Relaxed crystal structures

BaVReO7 (P21), relaxed in r2SCAN:
{"group": "P2_1", "cell": {"a": 5.938, "b": 4.717, "c": 11.723, "beta": 93.77}, "sites": [["Ba", "2a", 0.712, 0.209, 0.2404], ["V", "2a", 0.1726, 0.2998, 0.0119], ["Re", "2a", 0.2406, 0.6212, 0.3869], ["O", "2a", 0.888, 0.1648, 0.0165], ["O", "2a", 0.31, 0.192, 0.903], ["O", "2a", 0.3102, 0.2485, 0.136], ["O", "2a", 0.9978, 0.727, 0.3073], ["O", "2a", 0.4842, 0.7312, 0.3258], ["O", "2a", 0.2439, 0.257, 0.386], ["O", "2a", 0.2381, 0.7369, 0.5267]]}

BaReAsO7 (P21), relaxed in r2SCAN:
{"group": "P2_1", "cell": {"a": 5.823, "b": 4.574, "c": 11.888, "beta": 94.13}, "sites": [["Ba", "2a", 0.7085, 0.209, 0.2406], ["As", "2a", 0.1828, 0.287, 0.0177], ["Re", "2a", 0.2379, 0.6152, 0.3897], ["O", "2a", 0.8934, 0.1586, 0.0053], ["O", "2a", 0.3243, 0.2018, 0.9077], ["O", "2a", 0.2752, 0.2392, 0.1494], ["O", "2a", 0.9874, 0.7201, 0.3118], ["O", "2a", 0.4842, 0.7243, 0.327], ["O", "2a", 0.2415, 0.2401, 0.3898], ["O", "2a", 0.2407, 0.7323, 0.5279]]}

BaTaReO7 (R-3), relaxed in r2SCAN:
{"group": "R-3", "cell": {"a": 5.415, "c": 36.676}, "sites": [["Ba", "6c", 0, 0, 0.0773], ["Ta", "6c", 0, 0, 0.3359], ["Re", "6c", 0, 0, 0.202], ["O", "6c", 0, 0, 0.1543], ["O", "18f", 0.3932, 0.002, 0.03], ["O", "18f", 0.4941, 0.4983, 0.113]]}

BaReSbO7 (R-3), relaxed in r2SCAN:
{"group": "R-3", "cell": {"a": 5.399, "c": 37.03}, "sites": [["Ba", "6c", 0, 0, 0.0779], ["Sb", "6c", 0, 0, 0.3336], ["Re", "6c", 0, 0, 0.2018], ["O", "6c", 0, 0, 0.1545], ["O", "18f", 0.3847, 0.0011, 0.0298], ["O", "18f", 0.4957, 0.5005, 0.1133]]}

BaNbReO7 (R-3), relaxed in r2SCAN:
{"group": "R-3", "cell": {"a": 5.428, "c": 36.613}, "sites": [["Ba", "6c", 0, 0, 0.0773], ["Nb", "6c", 0, 0, 0.339], ["Re", "6c", 0, 0, 0.2021], ["O", "6c", 0, 0, 0.1543], ["O", "18f", 0.3918, 0.0018, 0.0301], ["O", "18f", 0.493, 0.4968, 0.1129]]}

BaNbTcO7 (R-3), relaxed in r2SCAN:
{"group": "R-3", "cell": {"a": 5.418, "c": 36.471}, "sites": [["Ba", "6c", 0, 0, 0.0778], ["Nb", "6c", 0, 0, 0.339], ["Tc", "6c", 0, 0, 0.2022], ["O", "6c", 0, 0, 0.1548], ["O", "18f", 0.3915, 0.002, 0.0303], ["O", "18f", 0.4953, 0.4979, 0.1132]]}

Ba2NbVRe2O14 (R3), relaxed in r2SCAN:
{"group": "R3", "cell": {"a": 5.337, "c": 36.703}, "sites": [["Ba", "3a", 0, 0, 0.077], ["Ba", "3a", 0, 0, 0.924], ["Nb", "3a", 0, 0, 0.3414], ["V", "3a", 0, 0, 0.6592], ["Re", "3a", 0, 0, 0.2029], ["Re", "3a", 0, 0, 0.7989], ["O", "3a", 0, 0, 0.1553], ["O", "3a", 0, 0, 0.8466], ["O", "9b", 0.3944, 0.0099, 0.0298], ["O", "9b", 0.6105, 0.0173, 0.9708], ["O", "9b", 0.4961, 0.5039, 0.1136], ["O", "9b", 0.5048, 0.4972, 0.8883]]}

BaNbReO7 (P21), relaxed in r2SCAN:
{"group": "P2_1", "cell": {"a": 5.402, "b": 4.87, "c": 12.251, "beta": 89.45}, "sites": [["Ba", "2a", 0.7476, 0.209, 0.2514], ["Nb", "2a", 0.2496, 0.229, 0.0356], ["Re", "2a", 0.2481, 0.6242, 0.3925], ["O", "2a", 0.9291, -0.0066, 0.0443], ["O", "2a", 0.4277, -0.0524, 0.9614], ["O", "2a", 0.2411, 0.2429, 0.182], ["O", "2a", 0.9853, 0.7209, 0.322], ["O", "2a", 0.5059, 0.7262, 0.3172], ["O", "2a", 0.2527, 0.2732, 0.403], ["O", "2a", 0.2494, 0.763, 0.5222]]}
